Relaxed crystal structures

ScNbGa (P4/nmm), relaxed in r2SCAN:
{"group": "P4/nmm", "origin": 2, "cell": {"a": 3.921, "c": 7.566}, "sites": [["Sc", "2c", 0.25, 0.25, 0.3442], ["Nb", "2a", 0.75, 0.25, 0], ["Ga", "2c", 0.25, 0.25, 0.7329]]}

ScNiAs (Pnma), relaxed in r2SCANh:
{"group": "Pnma", "cell": {"a": 6.512, "b": 3.863, "c": 7.185}, "sites": [["Sc", "4c", 0.0196, 0.25, 0.1924], ["Ni", "4c", 0.138, 0.25, 0.5621], ["As", "4c", 0.2609, 0.25, 0.8839]]}
